Relaxed point defects in Y2ZnSe4 (R-3m)

Each is one defect in a periodic cell, named by the atoms that it adds and removes. Nearby atoms may have rearranged, and its site needn't be the most stable one. Unless it was free, the lattice is the bulk crystal's, which may come from another functional.

One Se vacancy (Se71Y36Zn18), relaxed in r2SCAN:
125
Lattice="0 14.1273 0 12.2346 -21.1909 0 -4.0782 -2.3545 -19.787" pbc="T T T"
Y 4.072 -9.42 -19.773
Y -2.041 8.248 -19.774
Y -0.069 -2.318 -19.746
Y -2.023 1.167 -19.688
Y 1.973 1.219 -19.747
Se 0.02 -4.677 -18.15
Se 8.132 -18.822 -18.149
Se 6.178 -15.275 -18.146
Se 8.134 -11.876 -18.138
Se 4.061 -11.807 -18.15
Se 2.117 -8.171 -18.138
Se 6.024 -8.19 -18.129
Se 4.082 -4.777 -18.145
Se -1.953 -1.143 -18.098
Se 0.012 2.262 -18.098
Se -2.13 5.942 -18.13
Zn 0.632 -0.365 -17.377
Zn 8.14 -14.128 -17.117
Zn 4.071 -7.05 -17.116
Y 8.185 -9.409 -16.666
Y 0.006 4.679 -16.666
Y 4.197 -2.423 -16.556
Zn 8.206 -18.866 -15.672
Zn 4.1 -11.757 -15.659
Zn -0.003 -4.736 -15.659
Se 2.018 -10.563 -14.9
Se 6.176 -10.569 -14.889
Se 8.154 -7.119 -14.893
Se 2.104 -3.502 -14.93
Se 6.098 -3.521 -14.854
Se 4.084 -0.072 -14.93
Se 0.045 -0.027 -14.858
Se -1.993 3.561 -14.893
Se 0.006 6.999 -14.889
Se -2.078 10.597 -14.9
Se 8.151 -14.136 -14.717
Se 4.083 -7.056 -14.717
Y -1.985 -1.17 -13.267
Y 0.02 2.303 -13.268
Y 6.112 -15.288 -13.166
Y 8.17 -11.765 -13.196
Y 2.039 -8.257 -13.195
Y 6.134 -8.245 -13.194
Y 4.06 -4.714 -13.165
Y 2.022 -1.168 -13.232
Y -2.028 5.874 -13.195
Se 8.203 -9.399 -11.682
Se 4.059 -2.344 -11.661
Se 0.005 4.658 -11.683
Se 8.153 -16.418 -11.511
Se 6.182 -12.972 -11.507
Se 4.089 -9.352 -11.509
Se 2.09 -5.932 -11.505
Se 6.06 -5.916 -11.51
Se 0.01 -2.296 -11.531
Se -1.967 1.135 -11.549
Se 1.992 1.139 -11.531
Se -2.09 8.198 -11.51
Zn 8.163 -14.13 -10.528
Zn 4.083 -7.068 -10.524
Zn 0.006 -0.004 -10.547
Y 8.173 -18.848 -9.902
Y -0.002 -4.702 -9.891
Y 4.071 2.354 -9.894
Zn 8.162 -9.416 -9.277
Zn 4.081 -2.358 -9.256
Zn 0.001 4.705 -9.279
Se 10.255 -17.627 -8.278
Se 6.18 -10.557 -8.283
Se 10.137 -10.563 -8.272
Se 8.158 -7.133 -8.273
Se 2.099 -3.499 -8.265
Se 6.064 -3.5 -8.274
Se 4.078 -0.067 -8.272
Se 1.982 3.565 -8.277
Se 0 6.99 -8.282
Se 8.157 -14.128 -8.124
Se 4.082 -7.06 -8.119
Se 0.001 -0.005 -8.134
Y 10.197 -15.305 -6.591
Y 8.151 -11.773 -6.591
Y 6.117 -8.245 -6.585
Y 10.198 -8.243 -6.588
Y 4.084 -4.706 -6.583
Y 2.039 -1.174 -6.585
Y 6.117 -1.177 -6.59
Y 0.002 2.351 -6.596
Y 2.039 5.885 -6.592
Se 0 4.706 -5.059
Se 8.157 -9.424 -5.045
Se 4.082 -2.348 -5.043
Se 10.238 -20.037 -4.899
Se 8.153 -16.43 -4.892
Se 6.16 -12.975 -4.893
Se 10.147 -12.972 -4.894
Se 4.076 -9.365 -4.89
Se 2.08 -5.911 -4.898
Se 6.069 -5.919 -4.887
Se 0.002 -2.296 -4.889
Se 1.991 1.153 -4.889
Zn 8.152 -4.711 -4.119
Zn 4.077 2.355 -4.098
Zn -0.001 9.423 -4.12
Y 8.158 -14.128 -3.149
Y 4.06 -7.06 -3.141
Y -0.014 0.014 -3.142
Zn 0.018 4.697 -2.655
Zn 8.122 -9.453 -2.639
Zn 4.091 -2.307 -2.638
Se 10.281 -15.354 -1.656
Se 10.093 -8.303 -1.654
Se 4.08 -4.589 -1.654
Se 8.096 -11.714 -1.585
Se 6.177 -8.297 -1.631
Se 8.15 -4.716 -1.625
Se 2.117 -1.201 -1.63
Se 6.037 -1.155 -1.584
Se 0.025 2.446 -1.629
Se 4.075 2.356 -1.598
Se 1.972 5.817 -1.63
Se 0.002 9.426 -1.625
Y 10.205 -17.667 -0.013
Y 10.179 -10.605 -0.005
Y 6.117 -3.514 -0.005
Y 0.012 7.06 -0.013
